Relaxed structures: WZr on amorphous HfSiO4

The learned potential PET-MAD made the oxide and the electrode by melting and quenching. DFT then relaxed the atoms toward forces of 0.1 eV/Å.

A periodic stack of oxide and electrode (Hf19O76Si19W31Zr31), relaxed in r2SCAN:
176
Lattice="10.5 0 0 0 10.5 0 0 0 26.8169" pbc="T T T"
Hf 4.043 8.339 0.035
O 7.133 2.727 0.127
O 7.746 7.608 0.234
O 1.122 1.367 0.487
Si 10.155 2.114 0.46
O 2.174 9.452 0.721
O 6.034 9.605 0.663
Hf 5.998 1.224 1.021
O 6.319 5.317 1.19
O 0.702 6.795 1.223
Hf 0.203 8.715 1.249
Si 7.369 8.796 1.248
O 8.824 9.573 1.434
O 4.378 7.088 1.5
O 4.104 1.428 1.66
Hf 7.655 3.854 1.675
O 9.407 2.269 1.914
O 9.079 5.202 1.876
Si 5.025 5.754 2.121
Hf 2.358 0.408 2.253
O 3.913 4.575 2.3
Si 10.325 6.063 2.371
O 7.176 0.636 2.479
O 6.161 2.879 2.536
O 7.119 8.148 2.73
O 0.454 10.303 2.694
O 9.717 7.539 2.961
O 3.419 9.434 3.016
Hf 8.978 0.539 3.213
Hf 4.282 2.903 3.277
O 0.659 5.249 3.476
O 5.568 5.973 3.659
Si 8.348 8.003 3.784
O 2.75 1.582 3.962
O 1.997 7.514 4.261
Si 3.132 8.658 4.403
O 8.63 9.431 4.48
O 8.146 6.847 4.841
O 8.795 1.554 5.004
O 4.978 3.084 5.038
O 4.458 7.938 5.046
Hf 1.639 5.794 5.087
Si 4.899 6.363 5.085
O 7.806 4.268 5.201
O 3.559 5.479 5.358
O 2.499 9.773 5.387
Si 2.849 0.918 5.605
Zr 6.771 2.538 5.734
Si 7.655 5.708 5.865
O 1.296 1.4 6.103
O 0.267 4.295 6.204
O 6.09 6.16 6.229
Hf 10.068 2.281 6.472
O 0.795 6.672 6.782
Zr 7.982 10.324 6.84
O 8.71 5.882 7.128
Si 10.287 5.46 7.26
Zr 4.851 0.375 7.601
Zr 1.78 0.423 8.19
Zr 2.235 8.004 8.184
W 7.002 2.009 8.413
Zr 5.764 7.443 8.687
O 10.491 4.918 8.757
Zr 4.913 3.763 8.863
Zr 9.482 8.467 8.984
Zr 1.379 3.134 9.303
Zr 9.551 1.021 9.361
Zr 8.515 4.157 9.685
Zr 6.83 9.912 9.871
W 4.331 1.487 10.099
W 3.887 9.467 10.08
Zr 3.575 6.24 10.211
Zr 0.757 6.013 10.546
W 6.19 5.477 10.691
W 1.154 8.805 10.707
W 1.563 0.819 11.11
W 6.919 1.992 11.207
W 2.486 3.666 11.616
Zr 8.42 6.771 11.574
W 5.53 7.87 11.818
Zr 9.901 2.523 11.866
Zr 9.185 9.838 11.863
W 5.063 3.777 12.28
W 3.69 1.314 12.582
W 3.028 9.051 12.662
W 5.83 10.322 12.754
W 7.738 4.091 12.927
W 10.483 5.055 13.047
Zr 3.013 6.143 13.125
W 0.353 7.633 13.391
W 6.023 6.008 13.649
W 0.951 10.361 13.617
W 7.522 8.46 13.707
Zr 1.397 2.637 14.09
W 6.019 1.937 14.235
Zr 8.636 1.138 14.262
W 4.807 8.237 14.494
W 8.752 6.148 14.604
W 3.96 3.606 14.729
Zr 3.398 0.366 15.213
W 9.655 9.082 15.244
W 6.619 4.161 15.435
W 1.483 5.45 15.427
W 2.177 8.025 15.398
W 6.439 10.075 15.589
Zr 9.618 3.928 15.932
W 4.177 5.984 15.994
W 0.1 1.337 16.199
Zr 6.95 7.118 16.414
W 7.635 2.21 16.699
Zr 2.446 3.146 17.02
Zr 10.082 7.122 16.983
Zr 5.187 1.519 17.27
Zr 4.433 8.574 17.259
Zr 1.286 9.825 17.316
Zr 8.537 10.283 17.473
Zr 5.343 4.378 17.988
Zr 2.415 6.347 18.111
O 8.193 7.326 18.198
O 7.877 9.604 19.524
Si 7.655 7.965 19.581
O 6.105 7.657 19.914
O 6.155 4.59 20.421
O 2.895 6.686 20.441
Hf 4.925 6.228 20.594
O 5.34 0.563 20.831
O 8.588 7.441 20.791
O 0.275 9.132 20.932
Hf 7.307 0.279 21.05
O 7.608 2.272 21.133
O 0.387 6.515 21.32
Si 9.994 7.83 21.44
O 2.74 0.038 21.549
Si 7.056 3.794 21.532
Si 1.924 6.141 21.644
O 2.026 4.558 21.716
Si 4.114 0.838 21.859
O 8.544 4.337 21.902
O 0.792 1.993 22.036
O 3.728 2.384 22.142
Hf 0.902 10.455 22.296
Hf 9.398 2.557 22.417
O 7.311 9.322 22.375
O 4.766 6.159 22.547
O 6.276 3.53 22.944
Hf 2.204 3.184 23.102
O 2.199 6.784 23.138
O 9.723 8.212 23.078
O 4.749 0.321 23.32
Si 8.157 8.681 23.567
O 10.495 3.606 23.939
O 1.667 9.38 23.917
O 8.238 1.972 24.143
O 7.577 7.313 24.146
O 0.083 0.738 24.321
Hf 3.988 6.043 24.34
O 2.966 4.416 24.448
O 2.711 1.521 24.592
Si 4.209 0.837 24.733
Hf 0.996 7.534 24.659
O 8.31 9.808 24.738
Hf 6.601 3.231 24.846
Si 9.053 0.733 24.857
Si 9.89 4.438 25.201
O 5.597 4.917 25.213
O 10.456 5.939 25.198
O 8.22 4.614 25.27
O 5.343 1.688 25.536
O 5.23 7.398 25.58
Hf 1.627 10.497 25.638
Hf 6.992 6.376 25.733
O 2.711 7.309 25.671
O 3.761 10.127 25.741
O 0.24 8.904 26.049
O 9.195 1.093 26.428
O 10.234 3.565 26.559

A periodic stack of oxide and electrode (Hf19O76Si19W31Zr31), relaxed in r2SCAN:
176
Lattice="10.5 0 0 0 10.5 0 0 0 26.3182" pbc="T T T"
O 2.509 10.366 0.141
O 1.407 4.176 0.218
O 1.928 7.384 0.213
O 8.823 0.69 0.41
O 3.813 5.233 0.418
O 5.146 0.573 0.929
Si 2.782 4.149 1.047
O 7.543 8.595 0.972
Hf 1.312 9.145 1.027
O 3.534 2.655 1.223
Hf 5.718 9.143 1.183
O 9.914 2.822 1.399
Hf 8.704 7.114 1.458
Si 9.648 1.261 1.658
O 9.549 5.163 1.838
O 0.454 0.403 2.049
O 6.211 3.693 2.197
O 7.122 6.234 2.326
O 10.15 8.271 2.434
Hf 5.197 2.068 2.544
O 2.448 4.573 2.598
O 4.764 8.231 2.651
O 6.506 0.538 2.916
O 2.624 9.737 2.994
Si 6.618 4.959 3.148
O 8.904 1.496 3.161
Hf 9.566 3.802 3.205
Si 3.754 8.774 3.734
Si 7.732 0.529 3.939
O 1.181 2.582 3.862
O 8.267 9.508 3.909
Hf 1.426 0.537 4.004
Si 1.852 4.085 3.994
O 7.883 4.351 4.043
Si 9.661 8.69 3.962
O 5.337 5.372 4.093
O 0.434 4.861 4.333
O 4.961 2.26 4.431
O 2.868 7.703 4.603
O 9.385 7.289 4.669
O 0.21 9.689 4.678
O 4.612 9.626 4.825
O 2.96 4.392 5.108
O 7.522 1.159 5.399
Si 4.439 5.023 5.377
O 2.549 0.496 5.598
Hf 10.24 6.146 6.015
Si 3.841 10.207 6.131
Si 2.939 7.412 6.217
Hf 6.096 2.265 6.387
O 5.254 4.117 6.419
O 4.135 6.317 6.372
O 1.529 6.753 6.689
O 4.857 0.629 6.987
O 9.875 4.41 6.979
O 3.366 8.83 6.972
Zr 9.574 2.449 7.882
Zr 8.317 5.386 8.376
Zr 7.245 10.316 8.367
Zr 4.846 4.66 8.55
Zr 0.878 5.128 8.714
Zr 9.832 8.243 8.707
Zr 4.362 1.62 9.009
W 7.024 2.645 9.23
Zr 1.571 10.196 9.428
Zr 4.802 8.569 9.646
W 1.391 2.274 9.691
W 9.197 0.528 10.14
W 6.339 6.222 10.133
W 1.879 7.268 10.22
W 2.782 4.202 10.628
W 7.85 8.336 10.572
Zr 9.578 3.505 10.746
W 6.314 0.287 10.816
W 9.527 6.264 10.897
W 5.575 3.344 11.262
W 4.161 6.233 11.425
W 3.248 1.546 11.467
W 10.449 8.768 11.499
W 0.463 0.804 12.033
Zr 2.912 9.222 12.12
W 7.801 2.074 12.299
W 7.317 5.237 12.267
W 1.09 6.236 12.352
Zr 5.911 8.271 12.583
W 1.204 3.426 12.727
W 8.417 10.055 12.926
Zr 5.381 0.89 13.315
Zr 3.789 3.77 13.417
W 8.757 7.357 13.412
W 9.288 3.981 13.685
W 2.406 1.13 13.926
Zr 3.077 6.927 14.191
W 5.656 5.997 14.277
Zr 0.733 9.035 14.318
W 10.103 1.506 14.439
W 6.474 3.635 14.469
W 3.558 9.601 15.088
W 7.605 1.474 15.153
Zr 0.342 5.841 15.167
Zr 6.376 9.28 15.437
W 1.435 3.12 15.502
W 7.854 6.173 15.551
W 4.621 1.659 15.851
Zr 9.041 9.463 16.01
Zr 3.615 4.77 16.248
Zr 9.146 3.435 16.519
W 4.895 7.186 16.537
Zr 1.54 0.65 16.771
Zr 1.917 7.838 17.111
Zr 6.335 4.358 17.207
Zr 6.671 1.038 17.697
Zr 9.567 6.714 17.816
Zr 4.237 9.682 17.783
Zr 6.968 7.656 17.973
Zr 1.27 4.618 18.067
Zr 3.973 2.574 18.306
O 0.283 8.372 18.901
Zr 4.048 6.158 19.081
O 0.565 0.537 19.287
O 0.251 3.203 19.745
O 10.23 5.668 19.767
Si 0.148 9.59 20
O 8.174 3.851 20.1
Hf 1.357 7.005 20.181
Si 0.926 1.806 20.283
O 2.546 2.035 20.288
O 5.088 2.207 20.366
Si 9.655 4.283 20.432
Hf 6.246 3.87 20.634
O 9.185 9.623 20.661
O 4.901 5.309 21.016
O 3.218 7.64 20.96
O 1.257 9.104 21.094
Si 3.854 1.669 21.279
O 3.842 0.102 21.545
O 0.329 1.446 21.711
O 9.841 4.34 22.034
O 1.494 5.829 21.995
Hf 3.577 6.121 22.213
O 7.242 7.702 22.404
O 6.91 0.12 22.512
O 3.819 2.649 22.541
Hf 2.862 9.15 22.484
Hf 8.495 9.289 22.486
O 6.627 3.879 22.648
Si 0.646 4.768 22.887
O 1.545 3.436 23.08
O 4.626 7.83 23.107
O 9.876 8.1 23.255
Si 6.189 7.676 23.622
O 1.779 10.345 23.579
Hf 0.727 1.459 23.656
O 9.393 0.256 23.94
Si 3.251 3.315 23.932
O 3.425 4.983 23.947
O 2.286 7.532 23.907
Si 6.296 0.095 23.987
O 4.736 0.269 24.313
O 0.225 5.343 24.328
Hf 6.336 4.248 24.505
O 6.049 6.268 24.461
O 6.689 9.03 24.479
O 2.373 2.199 24.816
Hf 0.334 7.497 24.798
O 7.147 1.219 24.881
O 4.673 3.061 24.9
O 9.852 2.399 25.013
Si 8.755 1.161 25.153
Hf 3.533 6.775 25.513
O 7.947 4.106 25.572
Hf 3.814 1.172 25.872
O 10.483 9.058 25.983
Hf 9.895 4.395 26.145
O 9.469 6.497 26.058
O 4.698 8.165 26.166

A periodic stack of oxide and electrode (Hf19O76Si19W31Zr31), relaxed in r2SCAN:
176
Lattice="10.5 0 0 0 10.5 0 0 0 26.0813" pbc="T T T"
O 4.972 9.765 0.014
Hf 8.059 3.241 0.209
Hf 1.216 2.49 0.391
O 9.744 2.321 0.523
O 3.37 5.706 0.642
Hf 9.723 6.67 0.715
O 7.525 10.133 0.707
Si 1.719 9.167 1.018
O 0.79 7.875 1.135
Si 4.688 9.114 1.53
O 1.012 0.069 1.576
O 5.215 7.589 1.599
O 8.358 7.626 1.56
O 3.11 9.072 1.87
O 2.235 2.7 2.062
O 9.932 5.249 2.123
O 7.367 3.407 2.296
Hf 4.219 6.091 2.303
Hf 7.79 9.262 2.542
O 5.604 9.858 2.615
O 4.609 3.918 2.752
Si 0.322 0.13 3.104
Si 3.386 2.78 3.143
O 9.649 9.552 3.146
Si 6.217 3.97 3.299
O 10.18 1.584 3.377
O 6.113 5.631 3.403
O 4.277 1.526 3.47
Si 9.864 5.512 3.686
O 2.938 6.538 3.69
O 7.426 0.582 3.842
O 7.101 8.079 4.03
O 0.324 6.735 4.104
Hf 8.485 2.139 4.225
O 1.499 10.322 4.18
O 10.413 4.12 4.423
O 8.421 5.719 4.351
Hf 5.414 0.26 4.508
O 2.617 3.351 4.468
Si 7.036 6.572 4.519
O 6.579 3.27 4.718
Si 1.784 6.774 4.787
O 3.963 9.492 4.894
Si 1.326 3.951 5.213
Si 2.422 9.631 5.324
O 1.879 8.124 5.626
O 1.775 5.442 5.78
O 6.393 6.394 5.955
O 4.689 1.427 6.132
O 8.8 1.731 6.085
O 1.11 3.071 6.54
O 2.303 0.01 6.691
Hf 5.94 3.036 6.957
Hf 2.947 2.017 7.142
O 4.047 3.86 7.061
Zr 8.055 0.055 7.461
Zr 6.325 7.483 7.724
Zr 5.164 0.051 7.791
Zr 9.689 2.719 7.802
Zr 2.162 4.762 8.084
Zr 9.791 7.926 8.448
Zr 2.115 9.949 8.853
W 3.687 7.405 8.95
W 4.941 4.672 9.077
Zr 7.805 5.253 9.316
W 9.729 0.658 9.595
Zr 6.912 1.975 9.669
W 4.002 2.09 9.769
W 1.334 6.938 9.769
W 1.399 1.993 9.902
W 0.189 4.221 10.026
Zr 7.869 8.841 10.33
W 5.541 6.832 10.511
Zr 5.054 9.917 10.628
Zr 3.077 4.978 10.96
W 0.428 9.043 11.1
W 9.743 6.38 11.173
W 3.145 8.154 11.364
W 5.745 4.045 11.617
W 2.389 0.462 11.833
Zr 8.611 3.492 11.764
W 7.365 6.179 12.22
Zr 10.139 0.914 12.413
W 4.539 1.684 12.38
Zr 1.053 3.623 12.7
W 6.143 8.765 12.962
Zr 7.21 1.04 13.084
Zr 1.374 6.696 13.134
Zr 9.06 8.425 13.166
Zr 4.676 6.349 13.406
W 3.662 9.41 13.617
W 9.336 5.426 13.909
W 1.159 9.344 14.044
W 6.826 4.136 14.148
Zr 3.998 3.672 14.535
W 9.384 2.769 14.601
Zr 2.011 1.549 14.696
W 7.313 6.863 14.886
W 5.056 0.703 14.964
W 9.787 0.246 15.345
W 0.936 4.759 15.363
W 7.475 9.576 15.396
W 2.797 6.899 15.604
W 5.078 8.312 15.604
W 7.08 2.238 15.996
Zr 10.124 7.62 15.951
W 5.423 5.504 16.264
Zr 2.468 9.754 16.439
Zr 8.487 4.762 16.761
Zr 0.199 2.482 17.031
Zr 2.658 4.735 17.395
W 5.456 10.169 17.418
Zr 3.824 1.854 17.507
Zr 7.109 7.489 17.665
Zr 8.288 0.325 17.771
Zr 3.917 7.534 18.066
Zr 6.124 3.823 18.368
O 6.915 9.392 18.925
O 2.372 6.214 18.98
O 0.621 8.285 19.48
O 3.051 0.945 19.634
Si 4.347 10.268 19.63
Si 1.153 6.809 19.828
O 7.964 7.276 19.895
O 9.048 9.77 19.962
Hf 8.466 5.294 20.081
O 0.104 5.598 20.127
Si 7.712 8.858 20.225
O 3.75 8.757 20.273
O 6.54 4.715 20.352
O 0.783 0.202 20.586
O 1.404 2.84 20.56
Si 10.478 9.332 20.586
Si 1.92 1.32 20.722
O 5.132 0.337 20.965
O 3.55 4.709 21.313
O 1.834 6.885 21.348
Hf 1.603 4.598 21.515
O 7.129 9.108 21.693
O 8.954 3.976 21.799
Hf 5.355 4.637 22.018
O 10.217 8.545 21.965
O 8.074 1.342 22.08
Hf 3.574 7.848 22.055
O 2.403 1.189 22.319
O 5.931 2.819 22.368
O 5.199 6.723 22.388
Hf 6.174 0.879 22.511
Si 8.909 2.566 22.638
O 0.266 5.57 22.841
O 10.429 2.005 22.865
O 2.167 9.063 22.948
O 7.625 6.248 22.992
Si 1.447 2.083 23.332
O 1.985 3.605 23.275
Hf 0.793 7.489 23.317
Hf 6.567 7.967 23.26
O 4.682 9.097 23.271
Hf 9.037 5.242 23.814
O 2.612 6.571 23.791
O 4.589 1.37 24.067
O 8.512 3.209 24.129
O 4.674 4.277 24.088
O 6.868 10.26 24.141
Hf 3.238 10.242 24.194
O 1.673 1.337 24.75
O 9.94 7.033 24.73
Si 4.798 2.801 24.896
Hf 2.838 4.931 25.005
O 6.747 8.025 25.212
O 2.185 9.362 25.574
Si 6.608 9.609 25.596
O 6.195 2.743 25.706
O 1.065 4.287 25.717
O 3.434 3.003 25.771
O 8.534 5.109 25.844

A periodic stack of oxide and electrode (Hf19O76Si19W31Zr31), relaxed in r2SCAN:
176
Lattice="10.5 0 0 0 10.5 0 0 0 26.1994" pbc="T T T"
O 8.687 2.107 0.1
Hf 4.266 2.217 0.1
O 9.533 6.983 0.228
O 3.425 0.1 0.28
Si 10.283 2.301 0.288
O 0.536 0.861 0.434
O 6.088 2.557 0.687
O 1.479 5.272 0.74
O 7.049 7.759 0.67
O 7.977 4.517 0.839
Si 7.618 2.96 1
Hf 0.729 7.054 1.167
O 9.467 9.458 1.165
O 1.514 9.168 1.491
O 3.046 2.581 1.581
Si 0.238 10.302 1.627
O 0.087 3.04 1.708
Si 3.081 9.797 1.667
O 3.771 5.602 1.756
Hf 8.155 6.292 1.774
O 4.179 8.691 1.957
Hf 1.984 4.023 2.238
O 7.987 2.29 2.508
O 9.95 6.582 2.737
O 6.609 10.357 2.774
O 2.923 0.287 2.914
O 0.213 0.459 3.097
O 7.364 5.095 3.243
O 1.962 6.726 3.172
O 7.381 7.677 3.23
Si 3.514 6.078 3.322
Si 7.265 1.109 3.516
Hf 5.552 8.743 3.462
Hf 9.821 2.476 3.778
O 0.801 3.853 3.865
O 3.229 4.58 3.935
O 4.625 6.972 4.006
O 6.161 1.959 4.29
O 8.595 0.839 4.415
Si 3.268 0.384 4.493
Hf 0.445 6.915 4.662
Si 7.951 7.827 4.748
O 9.419 8.496 4.721
O 4.546 9.92 4.749
Si 7.62 4.877 4.783
O 3.378 1.975 4.866
O 8.723 3.714 5.068
Hf 0.034 10.196 5.251
O 8.235 6.332 5.409
O 6.742 8.649 5.411
O 0.409 1.933 5.463
Hf 1.982 3.529 5.531
O 2.118 10.368 5.509
Hf 5.187 2.652 5.822
O 6.367 4.474 5.762
O 1.405 5.599 5.798
O 3.701 3.902 6.653
O 9.444 0.203 6.867
O 4.854 0.94 6.926
Zr 5.797 9.536 7.165
Zr 8.075 3.562 7.495
Zr 2.846 0.399 7.609
Zr 2.07 8.027 7.633
Zr 5.21 5.125 7.674
Si 7.997 0.732 7.837
Zr 0.165 2.017 7.797
Zr 0.778 5.539 7.816
Zr 8.27 6.666 8.298
Zr 9.893 9.316 8.473
Zr 2.721 3.277 8.649
Zr 5.784 1.856 8.741
W 5.778 7.303 9.358
W 3.783 8.98 9.489
W 1.279 0.024 9.909
W 9.857 4.694 9.859
W 8.712 1.984 9.962
Zr 6.808 4.644 10.009
Zr 7.14 9.82 10.033
W 0.604 7.397 10.245
Zr 3.155 5.926 10.405
W 4.303 3.333 10.885
Zr 3.981 0.592 11.105
Zr 0.987 2.664 11.261
Zr 8.23 7.178 11.522
W 9.92 9.736 11.492
W 6.563 2.18 11.612
W 5.114 8.054 11.669
W 2.268 8.74 11.808
W 8.755 4.022 12.045
W 0.576 5.593 12.212
Zr 5.796 5.108 12.645
W 8.9 1.275 12.684
W 6.539 10.148 12.741
W 2.685 4.202 13.077
W 0.368 7.918 13.322
W 3.289 6.863 13.394
Zr 1.239 0.639 13.705
Zr 4.453 2.053 13.678
W 4.081 9.517 13.8
W 10.496 3.37 14.021
W 8.636 9.176 13.964
W 6.18 7.558 14.181
Zr 8.872 6.065 14.387
Zr 7.424 3.037 14.476
W 4.31 5.012 14.986
W 2.025 8.945 15.116
W 9.141 0.859 15.349
Zr 1.335 5.99 15.486
Zr 6.218 10.444 15.52
W 2.163 3.171 15.666
W 5.177 2.779 16.143
W 7.523 8.005 16.184
Zr 4.171 7.651 16.275
W 9.544 3.845 16.381
Zr 3.254 0.605 16.462
Zr 6.711 5.263 16.544
Zr 10.203 8.819 16.526
W 0.502 1.689 16.728
W 9.433 6.205 17.137
Zr 7.571 2.048 17.468
Zr 3.833 4.29 17.803
Zr 0.987 4.402 18.363
O 10.434 8.728 18.896
O 8.031 9.99 19.436
O 6.395 1.521 19.527
O 4.355 3.283 19.708
Si 9.508 9.661 19.941
O 0.545 6.202 20.18
Si 0.547 7.794 20.184
Si 6.794 0.121 20.292
O 5.506 9.631 20.338
Si 5.709 2.735 20.442
O 1.343 3.751 20.421
O 10.339 0.31 20.652
O 6.947 3.737 20.748
O 1.689 8.609 20.92
O 9.617 8.35 21.05
Hf 3.011 2.998 21.364
O 2.582 1.046 21.582
O 4.527 7.4 21.624
Si 5.491 8.693 21.673
O 7.326 0.497 21.76
O 5.064 2.22 21.843
O 3.537 4.915 21.791
O 7.004 8.193 21.834
Hf 0.47 4.946 21.881
Hf 1.232 10.318 22.018
O 8.977 5.75 22.247
Hf 7.524 4.257 22.537
Si 4.464 6.003 22.471
O 9.7 3.461 22.742
Hf 8.582 7.625 22.775
O 5.938 5.463 22.856
O 5.084 9.692 22.914
O 1.644 3.476 22.962
O 1.018 6.534 23.058
O 0.434 1.057 23.407
Hf 6.464 1.007 23.489
Si 0.361 2.641 23.594
O 2.289 8.969 23.596
O 7.168 2.801 23.754
O 3.547 6.501 23.824
Si 2.087 7.35 23.922
O 9.643 8.723 24.035
O 4.657 1.15 24.542
O 7.363 7.434 24.46
Hf 3.933 9.779 24.584
O 7.366 10.326 24.824
O 0.35 3.035 25.172
O 3.627 3.817 25.385
O 4.966 8.373 25.352
O 2.026 7.279 25.558
Si 6.164 7.299 25.574
Hf 8.521 8.929 25.65
O 5.48 5.888 25.787
Hf 3.512 5.644 25.949

A periodic stack of oxide and electrode (Hf19O76Si19W31Zr31), relaxed in r2SCAN:
176
Lattice="10.5 0 0 0 10.5 0 0 0 27.0777" pbc="T T T"
O 9.959 7.374 0.047
Hf 8.255 5.9 0.209
O 1.455 9.563 0.372
O 9.959 2.542 0.501
O 4.254 7.955 0.639
Si 5.486 3.619 1.113
O 6.603 4.831 1.137
O 3.967 4.306 1.277
O 9.367 10.315 1.258
O 7.513 7.282 1.726
Hf 0.636 6.305 1.761
O 9.376 5.346 1.893
Hf 7.641 9.288 1.885
O 2.761 6.301 2.03
Si 1.584 9.541 2.011
O 5.724 9.592 2.13
Hf 9.826 1.565 2.153
Si 4.511 8.527 2.18
O 1.343 4.268 2.417
O 5.701 2.792 2.47
Si 2.877 4.733 2.499
O 0.604 8.32 2.477
O 3.097 9.262 2.513
O 1.072 0.453 2.725
O 7.905 1.405 2.766
Hf 7.039 5.889 3.217
O 5.011 7.317 3.212
Si 6.942 2.499 3.499
O 7.77 3.928 3.64
O 8.553 9.023 3.57
O 10.322 2.429 3.946
O 3.531 4.465 3.947
O 0.549 6.296 3.868
Hf 10.023 4.563 4.161
O 8.633 6.299 4.246
Hf 9.981 8.024 4.465
Hf 1.263 1.209 4.805
O 6.279 2.034 4.888
O 3.113 1.621 4.998
O 6.248 6.047 5.112
O 3.981 9.096 5.15
O 0.736 9.627 5.17
Hf 4.592 7.172 5.303
O 1.298 4.016 5.463
Si 2.848 4.539 5.471
O 3.016 6.126 5.856
Hf 4.765 1.989 6.141
O 9.019 7.927 6.213
O 3.893 3.797 6.48
Zr 8.048 6.11 6.462
Si 3.899 9.404 6.735
O 0.923 0.984 6.783
Si 0.767 9.77 6.913
O 4.535 0.301 7.241
O 4.755 8.076 7.219
O 2.376 9.303 7.311
Zr 10.488 4.434 7.44
Zr 9.313 8.476 8.28
Zr 5.922 4.051 8.553
Zr 2.631 5.458 8.635
Zr 0.323 1.416 8.932
Zr 7.818 0.883 9.139
W 7.756 6.06 9.236
Zr 5.816 8.177 9.171
W 8.939 3.63 9.43
Zr 4.638 0.758 9.649
W 0.003 6.236 9.574
Zr 1.947 8.957 9.622
W 0.947 3.854 10.406
W 9.776 9.854 10.703
W 2.581 6.564 11.047
W 2.078 1.092 11.132
Zr 6.589 2.882 11.149
Zr 3.657 3.693 11.082
W 7.986 8.035 11.082
Zr 5.608 5.998 11.28
W 4.151 8.774 11.472
W 6.944 10.393 11.597
Zr 8.727 4.996 11.899
W 0.067 7.53 11.877
Zr 9.852 1.981 12.005
W 1.756 9.428 12.552
W 0.934 5.182 12.676
Zr 4.375 0.903 12.837
W 2.07 2.853 13.34
W 6.22 8.405 13.345
Zr 9.188 9.856 13.435
W 7.324 2.297 13.535
Zr 3.726 6.448 13.699
W 4.731 3.572 13.807
W 8.491 6.901 13.918
W 6.594 5.272 14.02
W 1.222 0.754 14.438
Zr 0.852 7.433 14.707
W 6.36 0.121 14.795
Zr 9.582 4.074 14.776
Zr 3.589 9.302 14.999
W 2.108 4.552 15.383
W 8.967 1.206 15.698
W 6.714 2.876 15.895
W 5.672 7.59 15.923
Zr 8.556 8.712 16.017
W 4.773 4.777 16.134
Zr 3.726 1.796 16.168
W 0.837 2.421 16.412
Zr 7.581 5.614 16.728
W 2.953 6.785 16.658
Zr 1.02 9.895 16.779
W 6.625 0.411 17.273
Zr 0.248 5.796 17.274
W 9.085 0.236 18.015
Zr 8.818 3.069 18.041
Zr 4.208 8.993 18.043
Zr 2.65 3.965 18.207
W 5.011 6.228 18.349
Zr 7.084 8.289 18.433
Zr 5.661 3.323 18.503
O 8.691 7.469 19.73
O 10.172 9.703 19.89
O 8.447 3.91 20.114
O 5.695 4.789 20.173
Hf 7.438 5.79 20.217
O 2.14 1.253 20.454
O 3.116 3.72 20.559
Si 9.442 8.503 20.726
Hf 0.315 0.834 20.921
Hf 3.93 5.628 21.011
O 4.662 1.639 21.205
Si 3.161 2.23 21.232
O 10.298 5.164 21.307
O 2.162 6.347 21.415
Si 9.348 3.868 21.474
O 10.136 2.505 21.662
O 10.49 7.74 21.671
O 8.362 9.281 21.663
O 7.175 6.985 21.843
Si 0.692 6.328 22.012
O 5.874 9.412 22.348
Si 7.191 8.462 22.473
O 7.127 1.857 22.73
O 8.327 4.184 22.713
O 0.484 10.434 22.703
Hf 5.532 0.783 22.756
O 2.746 2.104 22.836
O 4.83 6.087 22.782
Si 7.355 3.212 23.594
O 0.672 6.084 23.609
O 3.261 4.41 23.712
O 5.947 3.955 23.91
Si 4.742 5.067 24.014
Si 2.503 3.056 24.139
O 7.609 8.512 24.06
Si 0.802 10.095 24.226
O 0.943 3.243 24.464
O 2.381 10.073 24.59
O 5.152 1.146 24.657
O 0.204 8.627 24.844
O 8.137 2.803 24.953
O 10.424 0.532 25.325
O 5.358 8.834 25.42
O 3.172 2.564 25.534
Hf 0.619 6.624 25.451
Si 6.903 8.373 25.511
O 4.64 5.529 25.574
Hf 9.921 3.03 25.678
O 2.533 7.456 25.727
Si 4.479 1.724 26.007
O 9.577 5.03 25.961
O 7.138 6.851 26.007
Hf 3.529 9.304 26.029
O 7.829 9.248 26.617
Hf 9.94 9.491 26.606
O 4.002 0.5 26.936
O 5.472 2.723 26.862
O 1.526 5.57 26.988
Hf 3.464 6.198 26.993
